Relaxed structures: I4/mmm Gd2BiO2(101) on P63/mmc BN(0001)

3 cells of Gd2BiO2(101) on 15 of BN(0001), with [1-1-1] along [11-20]; the film is strained by +3.8% and −4.3% in the plane and +1.0% along its normal. The learned potential PET-MAD placed the film on the substrate, for up to three pairs of terminations. DFT then relaxed up to 6 Å on each side of the interface, with the rest of the substrate held and the rest of the film rigid, and the same atoms of each slab alone.

The interface (90 B, 12 Bi, 24 Gd, 90 N and 24 O atoms), relaxed in r2SCAN+rVV10:
240
Lattice="-7.5069 0 0 3.7534 -10.8352 0 0 0 48" pbc="T T F"
N -2.486 -10.113 7.38
N 0.016 -10.113 7.38
N 2.519 -10.113 7.38
B -3.737 -9.39 7.38
B -1.235 -9.39 7.38
B 1.268 -9.39 7.38
N -3.737 -7.946 7.38
N -1.235 -7.946 7.38
N 1.268 -7.946 7.38
B -4.988 -7.223 7.38
B -2.486 -7.223 7.38
B 0.017 -7.223 7.38
N -4.988 -5.779 7.38
N -2.486 -5.779 7.38
N 0.016 -5.779 7.38
B -3.737 -5.056 7.38
B -1.235 -5.056 7.38
B 1.268 -5.056 7.38
N -6.239 -3.611 7.38
N -3.737 -3.611 7.38
N -1.235 -3.611 7.38
B -4.988 -2.889 7.38
B -2.486 -2.889 7.38
B 0.017 -2.889 7.38
N -4.988 -1.444 7.38
N -2.486 -1.444 7.38
N 0.016 -1.444 7.38
B -6.239 -0.722 7.38
B -3.737 -0.722 7.38
B -1.234 -0.722 7.38
B -2.512 -10.122 10.703
B -0.01 -10.122 10.703
B 2.493 -10.122 10.703
N -3.763 -9.4 10.703
N -1.261 -9.4 10.703
N 1.241 -9.4 10.703
B -3.763 -7.955 10.703
B -1.261 -7.955 10.703
B 1.242 -7.955 10.703
N -2.512 -7.233 10.703
N -0.01 -7.233 10.703
N 2.493 -7.233 10.703
B -5.014 -5.788 10.703
B -2.512 -5.788 10.703
B -0.01 -5.788 10.703
N -3.763 -5.066 10.703
N -1.261 -5.066 10.703
N 1.241 -5.066 10.703
B -3.763 -3.621 10.703
B -1.261 -3.621 10.703
B 1.242 -3.621 10.703
N -5.014 -2.898 10.703
N -2.512 -2.898 10.703
N -0.01 -2.898 10.703
B -5.014 -1.454 10.703
B -2.512 -1.454 10.703
B -0.01 -1.454 10.703
N -6.266 -0.732 10.703
N -3.763 -0.732 10.703
N -1.261 -0.732 10.703
N -2.502 -10.113 14.072
N 0 -10.113 14.072
N 2.502 -10.113 14.072
B -3.753 -9.39 14.072
B -1.251 -9.39 14.072
B 1.251 -9.39 14.072
N -3.753 -7.946 14.072
N -1.251 -7.946 14.072
N 1.251 -7.946 14.072
B -2.502 -7.223 14.072
B 0 -7.223 14.072
B 2.502 -7.223 14.072
N -5.005 -5.779 14.072
N -2.502 -5.779 14.072
N 0 -5.779 14.072
B -3.753 -5.056 14.072
B -1.251 -5.056 14.072
B 1.251 -5.056 14.072
N -3.753 -3.612 14.072
N -1.251 -3.612 14.072
N 1.251 -3.612 14.072
B -5.005 -2.889 14.072
B -2.502 -2.889 14.072
B 0 -2.889 14.072
N -5.005 -1.445 14.072
N -2.502 -1.445 14.072
N 0 -1.445 14.072
B -6.256 -0.722 14.072
B -3.753 -0.722 14.072
B -1.251 -0.722 14.072
B -2.502 -10.113 17.308
B 0 -10.113 17.308
B 2.502 -10.113 17.308
N -3.753 -9.39 17.308
N -1.251 -9.39 17.308
N 1.251 -9.39 17.308
B -3.753 -7.946 17.308
B -1.251 -7.946 17.308
B 1.251 -7.946 17.308
N -2.502 -7.223 17.308
N 0 -7.223 17.308
N 2.502 -7.223 17.308
B -5.005 -5.779 17.308
B -2.502 -5.779 17.308
B 0 -5.779 17.308
N -3.753 -5.056 17.308
N -1.251 -5.056 17.308
N 1.251 -5.056 17.308
B -3.753 -3.612 17.308
B -1.251 -3.612 17.308
B 1.251 -3.612 17.308
N -5.005 -2.889 17.308
N -2.502 -2.889 17.308
N 0 -2.889 17.308
B -5.005 -1.445 17.308
B -2.502 -1.445 17.308
B 0 -1.445 17.308
N -6.256 -0.722 17.308
N -3.753 -0.722 17.308
N -1.251 -0.722 17.308
N -2.504 -10.103 20.58
N -0.002 -10.104 20.573
N 2.499 -10.105 20.575
B -3.757 -9.383 20.578
B -1.252 -9.381 20.576
B 1.249 -9.382 20.574
N -3.759 -7.938 20.574
N -1.256 -7.937 20.576
N 1.245 -7.937 20.57
B -2.508 -7.216 20.572
B -0.005 -7.213 20.57
B 2.497 -7.214 20.57
N -5.008 -5.769 20.566
N -2.506 -5.772 20.569
N -0.005 -5.769 20.568
B -3.756 -5.049 20.567
B -1.256 -5.047 20.569
B 1.247 -5.048 20.566
N -3.76 -3.604 20.565
N -1.257 -3.603 20.569
N 1.248 -3.603 20.567
B -5.009 -2.878 20.57
B -2.509 -2.881 20.57
B -0.004 -2.883 20.571
N -5.011 -1.433 20.572
N -2.507 -1.436 20.571
N -0.005 -1.438 20.577
B -6.263 -0.712 20.574
B -3.758 -0.714 20.573
B -1.256 -0.715 20.576
B 0.003 -10.098 23.849
N 1.254 -9.374 23.814
B 1.249 -7.931 23.825
N -5.005 -7.211 23.814
N -0.006 -7.21 23.842
B -5.004 -5.766 23.824
B 0.002 -5.764 23.842
N -3.755 -5.042 23.823
N 1.252 -5.038 23.824
B -6.252 -3.594 23.816
B -3.752 -3.598 23.803
B -1.251 -3.596 23.845
N -5.003 -2.873 23.774
N -2.5 -2.875 23.82
B -2.504 -1.432 23.837
N -3.756 -0.708 23.827
B -2.505 -10.09 23.921
B 2.503 -10.101 23.856
N -3.756 -9.376 23.87
N -1.25 -9.377 23.873
B -3.753 -7.932 23.863
B -1.256 -7.933 23.852
N -2.502 -7.206 23.889
B -2.502 -5.759 23.872
N -1.247 -5.04 23.855
N 0.003 -2.875 23.863
B -5.003 -1.433 23.861
B -0.005 -1.432 23.917
N -1.252 -0.71 23.868
N -6.255 -0.706 23.986
Bi 0.879 -10.323 27.184
O -2.73 -9.396 27.217
Bi 2.111 -6.771 27.179
O -1.474 -5.78 27.231
Bi -4.116 -3.078 27.193
O -0.233 -2.188 27.226
Gd -1.169 -7.914 27.491
Gd 0.104 -4.314 27.522
Gd -6.183 -0.696 27.468
Gd -4.041 -8.988 28.998
Gd -2.804 -5.369 28.993
Gd -1.546 -1.761 28.998
O -2.345 -7.54 29.295
O -1.1 -3.93 29.304
O -7.343 -0.323 29.291
Bi 0.137 -10.083 30.143
Bi 1.391 -6.473 30.137
Bi -4.889 -2.896 30.145
O -3.545 -9.161 31.193
O -2.298 -5.549 31.19
O -1.046 -1.936 31.192
Gd -1.876 -7.71 31.523
Gd -0.628 -4.1 31.526
Gd -6.88 -0.489 31.522
Gd 2.399 -8.619 32.727
Gd -3.857 -5.007 32.727
Gd -2.606 -1.395 32.727
O 2.795 -10.806 33.053
O -3.461 -7.195 33.053
O -2.21 -3.583 33.053
Bi -0.93 -9.843 33.993
Bi 0.321 -6.231 33.993
Bi -5.934 -2.619 33.993
O 2.86 -8.874 34.924
O -3.396 -5.262 34.924
O -2.145 -1.65 34.924
Gd -3.001 -7.45 35.25
Gd -1.75 -3.838 35.25
Gd -0.499 -0.226 35.25
Gd 1.258 -8.349 36.349
Gd -4.997 -4.737 36.349
Gd -3.746 -1.126 36.349
O 1.645 -10.501 36.768
O -4.611 -6.889 36.768
O -3.36 -3.278 36.768
Bi -2.16 -9.51 38.011
Bi -0.909 -5.898 38.011
Bi 0.342 -2.287 38.011
O 1.727 -8.527 38.605
O -4.529 -4.915 38.605
O -3.278 -1.303 38.605
Gd 2.084 -10.669 38.891
Gd -4.172 -7.057 38.891
Gd -2.921 -3.446 38.891
Gd 0.296 -8.043 40.072
Gd -5.959 -4.431 40.072
Gd -4.708 -0.819 40.072
O 0.562 -10.165 40.533
O 1.813 -6.553 40.533
O -4.443 -2.941 40.533

The strained slab of I4/mmm Gd2BiO2(101) alone (12 Bi, 24 Gd and 24 O atoms), relaxed in r2SCAN+rVV10:
60
Lattice="-7.5069 0 0 3.7534 -10.8352 0 0 0 26.88" pbc="T T F"
Bi 0.926 -10.348 6.703
Bi 2.169 -6.748 6.708
Bi -4.067 -3.1 6.707
O -2.678 -9.408 6.883
O -1.425 -5.799 6.883
O -0.171 -2.192 6.885
Gd -1.113 -7.929 7.166
Gd 0.14 -4.322 7.175
Gd -6.123 -0.705 7.168
Gd -4.036 -8.977 8.6
Gd -2.793 -5.37 8.596
Gd -1.538 -1.758 8.6
O -2.344 -7.534 8.928
O -1.101 -3.925 8.929
O -7.356 -0.31 8.928
Bi 0.136 -10.108 9.678
Bi 1.403 -6.47 9.683
Bi -4.864 -2.874 9.677
O -3.549 -9.152 10.803
O -2.3 -5.542 10.801
O -1.048 -1.931 10.803
Gd -1.876 -7.705 11.135
Gd -0.629 -4.095 11.134
Gd -6.883 -0.481 11.133
Gd 2.392 -8.61 12.325
Gd -3.864 -4.998 12.325
Gd -2.612 -1.386 12.325
O 2.788 -10.797 12.651
O -3.468 -7.185 12.651
O -2.216 -3.574 12.651
Bi -0.937 -9.833 13.592
Bi 0.315 -6.222 13.592
Bi -5.941 -2.61 13.592
O 2.853 -8.865 14.523
O -3.402 -5.253 14.523
O -2.151 -1.641 14.523
Gd -3.008 -7.441 14.848
Gd -1.757 -3.829 14.848
Gd -0.505 -0.217 14.848
Gd 1.252 -8.34 15.948
Gd -5.004 -4.728 15.948
Gd -3.753 -1.117 15.948
O 1.638 -10.492 16.366
O -4.617 -6.88 16.366
O -3.366 -3.268 16.366
Bi -2.167 -9.501 17.61
Bi -0.916 -5.889 17.61
Bi 0.335 -2.277 17.61
O 1.72 -8.517 18.204
O -4.535 -4.906 18.204
O -3.284 -1.294 18.204
Gd 2.077 -10.66 18.489
Gd -4.179 -7.048 18.489
Gd -2.928 -3.436 18.489
Gd 0.29 -8.034 19.671
Gd -5.966 -4.422 19.671
Gd -4.715 -0.81 19.671
O 0.555 -10.155 20.131
O 1.806 -6.543 20.131
O -4.45 -2.932 20.131

The interface (90 B, 12 Bi, 24 Gd, 90 N and 24 O atoms), relaxed in r2SCAN+rVV10:
240
Lattice="-7.5069 0 0 3.7534 -10.8352 0 0 0 46.08" pbc="T T F"
N -2.486 -10.113 6.728
N 0.016 -10.113 6.728
N 2.519 -10.113 6.728
B -3.737 -9.39 6.728
B -1.235 -9.39 6.728
B 1.268 -9.39 6.728
N -3.737 -7.946 6.728
N -1.235 -7.946 6.728
N 1.268 -7.946 6.728
B -4.988 -7.223 6.728
B -2.486 -7.223 6.728
B 0.017 -7.223 6.728
N -4.988 -5.779 6.728
N -2.486 -5.779 6.728
N 0.016 -5.779 6.728
B -3.737 -5.056 6.728
B -1.235 -5.056 6.728
B 1.268 -5.056 6.728
N -6.239 -3.611 6.728
N -3.737 -3.611 6.728
N -1.235 -3.611 6.728
B -4.988 -2.889 6.728
B -2.486 -2.889 6.728
B 0.017 -2.889 6.728
N -4.988 -1.444 6.728
N -2.486 -1.444 6.728
N 0.016 -1.444 6.728
B -6.239 -0.722 6.728
B -3.737 -0.722 6.728
B -1.234 -0.722 6.728
B -2.512 -10.122 10.051
B -0.01 -10.122 10.051
B 2.493 -10.122 10.051
N -3.763 -9.4 10.051
N -1.261 -9.4 10.051
N 1.241 -9.4 10.051
B -3.763 -7.955 10.051
B -1.261 -7.955 10.051
B 1.242 -7.955 10.051
N -2.512 -7.233 10.051
N -0.01 -7.233 10.051
N 2.493 -7.233 10.051
B -5.014 -5.788 10.051
B -2.512 -5.788 10.051
B -0.01 -5.788 10.051
N -3.763 -5.066 10.051
N -1.261 -5.066 10.051
N 1.241 -5.066 10.051
B -3.763 -3.621 10.051
B -1.261 -3.621 10.051
B 1.242 -3.621 10.051
N -5.014 -2.898 10.051
N -2.512 -2.898 10.051
N -0.01 -2.898 10.051
B -5.014 -1.454 10.051
B -2.512 -1.454 10.051
B -0.01 -1.454 10.051
N -6.266 -0.732 10.051
N -3.763 -0.732 10.051
N -1.261 -0.732 10.051
N -2.502 -10.113 13.42
N 0 -10.113 13.42
N 2.502 -10.113 13.42
B -3.753 -9.39 13.42
B -1.251 -9.39 13.42
B 1.251 -9.39 13.42
N -3.753 -7.946 13.42
N -1.251 -7.946 13.42
N 1.251 -7.946 13.42
B -2.502 -7.223 13.42
B 0 -7.223 13.42
B 2.502 -7.223 13.42
N -5.005 -5.779 13.42
N -2.502 -5.779 13.42
N 0 -5.779 13.42
B -3.753 -5.056 13.42
B -1.251 -5.056 13.42
B 1.251 -5.056 13.42
N -3.753 -3.612 13.42
N -1.251 -3.612 13.42
N 1.251 -3.612 13.42
B -5.005 -2.889 13.42
B -2.502 -2.889 13.42
B 0 -2.889 13.42
N -5.005 -1.445 13.42
N -2.502 -1.445 13.42
N 0 -1.445 13.42
B -6.256 -0.722 13.42
B -3.753 -0.722 13.42
B -1.251 -0.722 13.42
B -2.502 -10.113 16.655
B 0 -10.113 16.655
B 2.502 -10.113 16.655
N -3.753 -9.39 16.655
N -1.251 -9.39 16.655
N 1.251 -9.39 16.655
B -3.753 -7.946 16.655
B -1.251 -7.946 16.655
B 1.251 -7.946 16.655
N -2.502 -7.223 16.655
N 0 -7.223 16.655
N 2.502 -7.223 16.655
B -5.005 -5.779 16.655
B -2.502 -5.779 16.655
B 0 -5.779 16.655
N -3.753 -5.056 16.655
N -1.251 -5.056 16.655
N 1.251 -5.056 16.655
B -3.753 -3.612 16.655
B -1.251 -3.612 16.655
B 1.251 -3.612 16.655
N -5.005 -2.889 16.655
N -2.502 -2.889 16.655
N 0 -2.889 16.655
B -5.005 -1.445 16.655
B -2.502 -1.445 16.655
B 0 -1.445 16.655
N -6.256 -0.722 16.655
N -3.753 -0.722 16.655
N -1.251 -0.722 16.655
N -2.497 -10.107 19.922
N 0.005 -10.109 19.922
N 2.505 -10.107 19.918
B -3.75 -9.385 19.917
B -1.246 -9.385 19.918
B 1.254 -9.384 19.92
N -3.748 -7.941 19.911
N -1.247 -7.94 19.915
N 1.256 -7.939 19.92
B -4.998 -7.218 19.917
B -2.498 -7.216 19.914
B 0.004 -7.218 19.917
N -5.002 -5.774 19.921
N -2.5 -5.771 19.913
N 0.004 -5.773 19.923
B -3.751 -5.05 19.92
B 1.255 -5.051 19.926
B -1.248 -5.05 19.922
N -6.248 -3.606 19.933
N -3.747 -3.606 19.925
N -1.244 -3.605 19.923
B -4.997 -2.883 19.928
B -2.496 -2.884 19.925
B 0.007 -2.885 19.925
N -5.002 -1.439 19.927
N -2.498 -1.439 19.923
N 0.003 -1.441 19.926
B -6.254 -0.717 19.925
B -3.749 -0.719 19.924
B -1.247 -0.716 19.924
N -2.496 -7.211 23.107
B -2.498 -5.769 23.147
N -1.245 -5.05 23.144
B -2.502 -10.105 23.18
B 0.013 -10.108 23.237
B 2.511 -10.111 23.211
N -3.746 -9.381 23.192
N -1.246 -9.387 23.234
N 1.26 -9.383 23.241
B -3.744 -7.934 23.209
B -1.258 -7.938 23.205
B -4.998 -5.773 23.249
B 0.001 -5.764 23.211
N -3.751 -5.049 23.215
N 1.255 -5.046 23.247
B -3.744 -3.606 23.247
N -2.497 -2.881 23.248
B -4.999 -1.435 23.244
B -2.494 -1.437 23.228
N -6.248 -0.713 23.221
N -3.749 -0.716 23.232
N -1.249 -0.717 23.178
B 1.257 -7.941 23.277
N -5.002 -7.218 23.253
N -0.003 -7.213 23.291
B -6.248 -3.603 23.282
B -1.254 -3.613 23.299
N -4.999 -2.881 23.269
B -0.001 -1.424 23.294
N 0.005 -2.879 23.396
O -2.647 -7.93 25.979
O -1.409 -4.321 25.976
O -0.162 -0.705 25.971
Gd -2.323 -10.074 26.439
Gd 0.17 -2.848 26.423
Gd -1.062 -6.465 26.451
Gd -4.177 -7.444 27.639
Gd -2.926 -3.836 27.641
Gd -1.683 -0.222 27.638
O -3.773 -9.602 27.928
O -2.515 -5.992 27.935
O -1.272 -2.378 27.926
Bi 0.125 -8.616 28.441
Bi 1.385 -4.991 28.427
Bi -4.882 -1.393 28.43
O -3.69 -7.63 29.772
O -2.435 -4.019 29.774
O -1.188 -0.407 29.772
Gd -3.271 -9.794 30.177
Gd -2.018 -6.182 30.182
Gd -0.767 -2.569 30.177
Gd 0.933 -10.681 31.285
Gd 2.184 -7.069 31.285
Gd -4.072 -3.457 31.285
O 2.58 -9.257 31.611
O -3.676 -5.645 31.611
O -2.425 -2.033 31.611
Bi -1.145 -8.293 32.552
Bi 0.106 -4.681 32.552
Bi -6.149 -1.07 32.552
O -4.862 -7.324 33.483
O -3.61 -3.713 33.483
O -2.359 -0.101 33.483
Gd 3.04 -9.512 33.808
Gd -3.216 -5.9 33.808
Gd -1.965 -2.289 33.808
Gd -0.146 -10.432 34.992
Gd 1.106 -6.82 34.992
Gd -5.15 -3.209 34.992
O 1.494 -8.972 35.328
O -4.761 -5.36 35.328
O -3.51 -1.748 35.328
Bi -2.202 -8.04 36.333
Bi -0.951 -4.428 36.333
Bi -7.207 -0.817 36.333
O 0.301 -10.597 37.176
O 1.552 -6.985 37.176
O -4.704 -3.373 37.176
Gd 1.945 -9.133 37.52
Gd -4.31 -5.522 37.52
Gd -3.059 -1.91 37.52
Gd -0.989 -10.177 38.86
Gd 0.262 -6.565 38.86
Gd -5.993 -2.954 38.86
O 0.548 -8.684 39.157
O -5.708 -5.073 39.157
O -4.457 -1.461 39.157
Bi -3.015 -7.796 39.354
Bi -1.764 -4.184 39.354
Bi -0.512 -0.573 39.354

The strained slab of I4/mmm Gd2BiO2(101) alone (12 Bi, 24 Gd and 24 O atoms), relaxed in r2SCAN+rVV10:
60
Lattice="-7.5069 0 0 3.7534 -10.8352 0 0 0 26.88" pbc="T T F"
O -2.598 -7.929 6.724
O -1.347 -4.317 6.724
O -0.095 -0.705 6.724
Gd -2.287 -10.065 7.21
Gd -1.036 -6.453 7.21
Gd 0.215 -2.841 7.21
Gd -4.136 -7.437 8.4
Gd -2.885 -3.825 8.4
Gd -1.634 -0.214 8.4
O -3.732 -9.593 8.693
O -2.48 -5.981 8.693
O -1.229 -2.369 8.693
Bi 0.17 -8.603 9.209
Bi 1.421 -4.992 9.209
Bi -4.834 -1.38 9.208
O -3.644 -7.621 10.534
O -2.393 -4.01 10.534
O -1.142 -0.398 10.534
Gd -3.225 -9.785 10.946
Gd -1.973 -6.173 10.946
Gd -0.722 -2.562 10.946
Gd 0.978 -10.671 12.05
Gd 2.23 -7.059 12.05
Gd -4.026 -3.447 12.05
O 2.626 -9.246 12.376
O -3.63 -5.635 12.376
O -2.379 -2.023 12.376
Bi -1.099 -8.283 13.317
Bi 0.152 -4.671 13.317
Bi -6.104 -1.059 13.317
O -4.816 -7.314 14.248
O -3.565 -3.702 14.248
O -2.314 -0.09 14.248
Gd 3.085 -9.502 14.573
Gd -3.17 -5.89 14.573
Gd -1.919 -2.278 14.573
Gd -0.1 -10.422 15.757
Gd 1.151 -6.81 15.757
Gd -5.105 -3.198 15.757
O 1.54 -8.961 16.093
O -4.716 -5.35 16.093
O -3.465 -1.738 16.093
Bi -2.157 -8.03 17.098
Bi -0.905 -4.418 17.098
Bi -7.161 -0.806 17.098
O 0.347 -10.586 17.941
O 1.598 -6.975 17.941
O -4.658 -3.363 17.941
Gd 1.991 -9.123 18.285
Gd -4.265 -5.511 18.285
Gd -3.014 -1.9 18.285
Gd -0.943 -10.167 19.625
Gd 0.308 -6.555 19.625
Gd -5.948 -2.943 19.625
O 0.593 -8.674 19.922
O -5.662 -5.062 19.922
O -4.411 -1.451 19.922
Bi -2.969 -7.786 20.119
Bi -1.718 -4.174 20.119
Bi -0.467 -0.562 20.119

The interface (90 B, 12 Bi, 24 Gd, 90 N and 24 O atoms), relaxed in r2SCAN+rVV10:
240
Lattice="-7.5069 0 0 3.7534 -10.8352 0 0 0 46.08" pbc="T T F"
N -2.486 -10.113 6.699
N 0.016 -10.113 6.699
N 2.519 -10.113 6.699
B -3.737 -9.39 6.699
B -1.235 -9.39 6.699
B 1.268 -9.39 6.699
N -3.737 -7.946 6.699
N -1.235 -7.946 6.699
N 1.268 -7.946 6.699
B -4.988 -7.223 6.699
B -2.486 -7.223 6.699
B 0.017 -7.223 6.699
N -4.988 -5.779 6.699
N -2.486 -5.779 6.699
N 0.016 -5.779 6.699
B -3.737 -5.056 6.699
B -1.235 -5.056 6.699
B 1.268 -5.056 6.699
N -6.239 -3.611 6.699
N -3.737 -3.611 6.699
N -1.235 -3.611 6.699
B -4.988 -2.889 6.699
B -2.486 -2.889 6.699
B 0.017 -2.889 6.699
N -4.988 -1.444 6.699
N -2.486 -1.444 6.699
N 0.016 -1.444 6.699
B -6.239 -0.722 6.699
B -3.737 -0.722 6.699
B -1.234 -0.722 6.699
B -2.512 -10.122 10.022
B -0.01 -10.122 10.022
B 2.493 -10.122 10.022
N -3.763 -9.4 10.022
N -1.261 -9.4 10.022
N 1.241 -9.4 10.022
B -3.763 -7.955 10.022
B -1.261 -7.955 10.022
B 1.242 -7.955 10.022
N -2.512 -7.233 10.022
N -0.01 -7.233 10.022
N 2.493 -7.233 10.022
B -5.014 -5.788 10.022
B -2.512 -5.788 10.022
B -0.01 -5.788 10.022
N -3.763 -5.066 10.022
N -1.261 -5.066 10.022
N 1.241 -5.066 10.022
B -3.763 -3.621 10.022
B -1.261 -3.621 10.022
B 1.242 -3.621 10.022
N -5.014 -2.898 10.022
N -2.512 -2.898 10.022
N -0.01 -2.898 10.022
B -5.014 -1.454 10.022
B -2.512 -1.454 10.022
B -0.01 -1.454 10.022
N -6.266 -0.732 10.022
N -3.763 -0.732 10.022
N -1.261 -0.732 10.022
N -2.502 -10.113 13.39
N 0 -10.113 13.39
N 2.502 -10.113 13.39
B -3.753 -9.39 13.39
B -1.251 -9.39 13.39
B 1.251 -9.39 13.39
N -3.753 -7.946 13.39
N -1.251 -7.946 13.39
N 1.251 -7.946 13.39
B -2.502 -7.223 13.39
B 0 -7.223 13.39
B 2.502 -7.223 13.39
N -5.005 -5.779 13.39
N -2.502 -5.779 13.39
N 0 -5.779 13.39
B -3.753 -5.056 13.39
B -1.251 -5.056 13.39
B 1.251 -5.056 13.39
N -3.753 -3.612 13.39
N -1.251 -3.612 13.39
N 1.251 -3.612 13.39
B -5.005 -2.889 13.39
B -2.502 -2.889 13.39
B 0 -2.889 13.39
N -5.005 -1.445 13.39
N -2.502 -1.445 13.39
N 0 -1.445 13.39
B -6.256 -0.722 13.39
B -3.753 -0.722 13.39
B -1.251 -0.722 13.39
B -2.502 -10.113 16.626
B 0 -10.113 16.626
B 2.502 -10.113 16.626
N -3.753 -9.39 16.626
N -1.251 -9.39 16.626
N 1.251 -9.39 16.626
B -3.753 -7.946 16.626
B -1.251 -7.946 16.626
B 1.251 -7.946 16.626
N -2.502 -7.223 16.626
N 0 -7.223 16.626
N 2.502 -7.223 16.626
B -5.005 -5.779 16.626
B -2.502 -5.779 16.626
B 0 -5.779 16.626
N -3.753 -5.056 16.626
N -1.251 -5.056 16.626
N 1.251 -5.056 16.626
B -3.753 -3.612 16.626
B -1.251 -3.612 16.626
B 1.251 -3.612 16.626
N -5.005 -2.889 16.626
N -2.502 -2.889 16.626
N 0 -2.889 16.626
B -5.005 -1.445 16.626
B -2.502 -1.445 16.626
B 0 -1.445 16.626
N -6.256 -0.722 16.626
N -3.753 -0.722 16.626
N -1.251 -0.722 16.626
N -2.502 -10.112 19.888
N 0.001 -10.111 19.886
N 2.503 -10.113 19.884
B -3.754 -9.389 19.887
B -1.25 -9.391 19.888
B 1.253 -9.389 19.888
N -3.751 -7.945 19.889
N -1.25 -7.946 19.893
N 1.251 -7.944 19.89
B -5.003 -7.223 19.89
B -2.501 -7.223 19.89
B 0.001 -7.222 19.89
N -5.004 -5.779 19.884
N -2.502 -5.778 19.891
N 0.001 -5.777 19.889
B -3.754 -5.055 19.886
B -1.251 -5.057 19.889
B 1.253 -5.055 19.887
N -3.753 -3.611 19.881
N -1.251 -3.612 19.889
N 1.251 -3.61 19.882
B -5.004 -2.889 19.881
B -2.502 -2.888 19.885
B 0 -2.888 19.881
N -5.003 -1.444 19.879
N -2.502 -1.444 19.881
N 0.002 -1.444 19.883
B -6.253 -0.722 19.882
B -3.753 -0.721 19.882
B -1.25 -0.722 19.885
B -2.494 -10.109 23.074
N -1.243 -9.391 23.144
B -4.993 -5.775 23.15
N -3.741 -5.055 23.149
N 1.263 -5.054 23.066
B -6.233 -3.618 23.129
N -4.997 -2.886 23.135
B 0.002 -1.434 23.144
N -6.251 -0.717 23.113
N -1.243 -0.718 23.112
B 0.018 -10.114 23.178
B 2.509 -10.109 23.169
N -3.739 -9.389 23.159
N 1.261 -9.389 23.182
B -3.751 -7.942 23.225
B -1.238 -7.946 23.2
B 1.271 -7.948 23.225
N -4.994 -7.217 23.188
N -2.488 -7.221 23.234
N 0.012 -7.218 23.24
B -2.498 -5.773 23.189
B 0.022 -5.771 23.159
N -1.238 -5.055 23.2
B -3.748 -3.612 23.165
B -1.254 -3.607 23.195
N -2.496 -2.888 23.162
N 0.013 -2.888 23.245
B -4.992 -1.444 23.172
B -2.493 -1.443 23.169
N -3.743 -0.721 23.177
Gd -2.118 -10.208 26.07
O -0.588 -8.667 26.114
Gd -0.981 -6.522 26.112
O 0.636 -5.075 26.108
O -5.564 -1.54 26.114
Gd 0.26 -2.921 26.158
Bi -4.16 -7.991 27.206
Bi -1.407 -0.264 27.201
Bi -2.769 -4.131 27.394
O -1.409 -10.447 28.08
O -0.22 -6.79 28.094
O 1.056 -3.21 28.121
Gd 0.21 -8.949 28.268
Gd 1.478 -5.371 28.265
Gd -4.77 -1.78 28.275
Gd -2.929 -9.939 29.706
Gd -1.702 -6.301 29.729
Gd -0.455 -2.699 29.729
O -1.234 -8.486 29.969
O 0.04 -4.883 29.974
O -6.215 -1.28 29.972
Bi 2.527 -7.487 31.113
Bi -2.459 -0.224 31.12
Bi -3.725 -3.855 31.153
O -2.347 -10.126 31.847
O -1.096 -6.514 31.847
O 0.155 -2.902 31.847
Gd -0.702 -8.702 32.173
Gd 0.55 -5.09 32.173
Gd -5.706 -1.478 32.173
Gd -3.858 -9.595 33.417
Gd -2.607 -5.984 33.417
Gd -1.356 -2.372 33.417
O -2.211 -8.171 33.743
O -0.96 -4.559 33.743
O 0.291 -0.948 33.743
Bi 0.32 -10.819 34.683
Bi 1.571 -7.208 34.683
Bi -4.684 -3.596 34.683
O -3.383 -9.789 35.607
O -2.132 -6.177 35.607
O -0.881 -2.566 35.607
Gd -1.673 -8.347 35.848
Gd -0.422 -4.735 35.848
Gd -6.678 -1.124 35.848
Gd 2.731 -9.326 37.301
Gd -3.525 -5.715 37.301
Gd -2.274 -2.103 37.301
O -3.137 -7.867 37.48
O -1.886 -4.255 37.48
O -0.635 -0.643 37.48
Bi -0.534 -10.566 38.183
Bi 0.717 -6.955 38.183
Bi -5.538 -3.343 38.183
Gd -2.372 -8.134 39.417
Gd -1.121 -4.522 39.417
Gd 0.13 -0.91 39.417
O -3.927 -9.614 39.461
O -2.675 -6.003 39.461
O -1.424 -2.391 39.461

The strained slab of I4/mmm Gd2BiO2(101) alone (12 Bi, 24 Gd and 24 O atoms), relaxed in r2SCAN+rVV10:
60
Lattice="-7.5069 0 0 3.7534 -10.8352 0 0 0 26.88" pbc="T T F"
O -0.603 -8.677 6.698
O 0.649 -5.066 6.698
O -5.607 -1.454 6.698
Gd -2.211 -10.136 6.753
Gd -0.96 -6.524 6.753
Gd 0.291 -2.912 6.753
Bi -3.954 -7.729 8.054
Bi -2.703 -4.117 8.054
Bi -1.452 -0.505 8.054
O -1.383 -10.419 8.692
O -0.132 -6.808 8.692
O -6.388 -3.196 8.692
Gd 0.287 -8.969 8.832
Gd 1.538 -5.358 8.832
Gd -4.718 -1.746 8.832
Gd -2.845 -9.942 10.352
Gd -1.593 -6.33 10.352
Gd -0.342 -2.718 10.352
O -1.098 -8.515 10.594
O 0.153 -4.903 10.594
O -6.103 -1.291 10.594
Bi -4.878 -7.481 11.769
Bi -3.627 -3.87 11.769
Bi -2.376 -0.258 11.769
O -2.247 -10.141 12.477
O -0.996 -6.529 12.477
O 0.255 -2.917 12.477
Gd -0.601 -8.717 12.802
Gd 0.65 -5.105 12.802
Gd -5.606 -1.493 12.802
Gd -3.758 -9.61 14.047
Gd -2.507 -5.998 14.047
Gd -1.255 -2.387 14.047
O -2.111 -8.186 14.373
O -0.859 -4.574 14.373
O -7.115 -0.963 14.373
Bi 1.672 -7.223 15.313
Bi -4.584 -3.611 15.313
Bi -3.333 0.001 15.313
O -3.283 -9.804 16.236
O -2.032 -6.192 16.236
O -0.781 -2.581 16.236
Gd -1.573 -8.362 16.477
Gd -0.322 -4.75 16.477
Gd -6.578 -1.139 16.477
Gd 2.831 -9.341 17.931
Gd -3.424 -5.73 17.931
Gd -2.173 -2.118 17.931
O -3.037 -7.882 18.11
O -1.786 -4.27 18.11
O -0.535 -0.658 18.11
Bi -0.433 -10.581 18.812
Bi 0.818 -6.97 18.812
Bi -5.438 -3.358 18.812
Gd -2.272 -8.149 20.047
Gd -1.021 -4.537 20.047
Gd 0.231 -0.925 20.047
O -3.826 -9.629 20.09
O -2.575 -6.018 20.09
O -1.324 -2.406 20.09
